Relaxed structures: P213 RuSi(100) on Fm-3m NaH(100)

1 cell of RuSi(100) on 2 of NaH(100), with [001] along [001]; the film is strained by +1.2% and +1.2% in the plane and −1.2% along its normal. The learned potential PET-MAD placed the film on the substrate, for up to three pairs of terminations. DFT then relaxed up to 6 Å on each side of the interface, with the rest of the substrate held and the rest of the film rigid, and the same atoms of each slab alone.

The interface (16 H, 16 Na, 20 Ru and 20 Si atoms), relaxed in r2SCAN+rVV10:
72
Lattice="3.3651 3.3651 0 -3.3651 3.3651 0 0 0 53.76" pbc="T T F"
H -0.002 0.004 6.568
Na -1.68 1.683 6.589
H -0.002 3.369 6.568
Na -1.68 5.048 6.589
H -1.68 1.69 8.963
H 1.685 1.69 8.963
Na -3.355 3.372 8.957
Na 0.01 3.372 8.957
H 0 0 11.332
Na -1.683 1.683 11.332
Na 1.683 1.683 11.332
H 0 3.365 11.332
Na 0 0 13.711
H -1.683 1.683 13.711
H 1.683 1.683 13.711
Na 0 3.365 13.711
H 0 0 16.09
Na -1.683 1.683 16.09
Na 1.683 1.683 16.09
H 0 3.365 16.09
Na 0 0 18.47
H -1.683 1.683 18.47
H 1.683 1.683 18.47
Na 0 3.365 18.47
Na 1.67 5.039 20.837
Na -1.674 5.052 20.791
H 0.004 0.009 20.855
H -0.003 3.359 20.851
H 1.672 5.05 22.988
Na -0.095 3.256 23.334
Na 0.009 0.025 23.405
H -1.621 5.035 23.911
Ru 1.953 1.972 25.616
Si 0.868 4.228 25.798
Si -3.015 3.575 26.42
Ru -0.787 2.591 26.657
Ru 1.745 3.571 27.946
Si -0.747 4.631 27.933
Si -0.156 1.887 28.819
Ru -2.451 2.724 28.974
Ru 1.806 1.827 30.172
Si 0.93 4.115 30.29
Si -3.008 3.527 31.136
Ru -0.734 2.668 31.276
Ru 1.756 3.542 32.479
Si -0.756 4.632 32.62
Si -0.167 1.85 33.457
Ru -2.443 2.712 33.597
Ru 1.798 1.835 34.801
Si 0.945 4.111 34.942
Si -3.008 3.527 35.781
Ru -0.734 2.668 35.921
Ru 1.756 3.542 37.124
Si -0.756 4.632 37.265
Si -0.167 1.85 38.103
Ru -2.443 2.712 38.243
Ru 1.798 1.835 39.447
Si 0.945 4.111 39.588
Si -3.008 3.527 40.426
Ru -0.734 2.668 40.566
Ru 1.756 3.542 41.77
Si -0.756 4.632 41.911
Si -0.164 1.853 42.739
Ru -2.454 2.725 42.884
Ru 1.814 1.839 44.082
Si 0.973 4.119 44.214
Ru -0.686 2.64 45.092
Si -3.027 3.543 45.085
Ru 1.652 3.527 46.415
Si -0.696 4.668 46.57
Si -0.03 1.778 47.242
Ru -2.316 2.951 47.274

The strained slab of P213 RuSi(100) alone (20 Ru and 20 Si atoms), relaxed in r2SCAN+rVV10:
40
Lattice="3.3651 3.3651 0 -3.3651 3.3651 0 0 0 34.56" pbc="T T F"
Si 0.875 4.122 6.524
Ru -1.31 5.271 6.481
Si -3.004 3.589 7.195
Ru -0.791 2.568 7.397
Ru 1.732 3.559 8.691
Si -0.724 4.616 8.697
Si -0.171 1.869 9.581
Ru -2.454 2.706 9.726
Ru 1.798 1.806 10.918
Si 0.926 4.093 11.052
Si -3.014 3.506 11.893
Ru -0.74 2.647 12.033
Ru 1.751 3.521 13.236
Si -0.762 4.612 13.377
Si -0.173 1.83 14.215
Ru -2.448 2.691 14.355
Ru 1.793 1.814 15.559
Si 0.939 4.09 15.7
Si -3.014 3.506 16.538
Ru -0.74 2.647 16.678
Ru 1.751 3.521 17.882
Si -0.762 4.612 18.023
Si -0.173 1.83 18.86
Ru -2.448 2.691 19
Ru 1.793 1.814 20.204
Si 0.939 4.09 20.345
Si -3.014 3.506 21.184
Ru -0.74 2.647 21.324
Ru 1.751 3.521 22.527
Si -0.762 4.612 22.668
Si -0.17 1.832 23.497
Ru -2.46 2.705 23.641
Ru 1.809 1.818 24.84
Si 0.967 4.098 24.971
Ru -0.692 2.619 25.849
Si -3.033 3.522 25.843
Ru 1.647 3.507 27.172
Si -0.702 4.647 27.327
Si -0.036 1.757 28
Ru -2.322 2.93 28.031
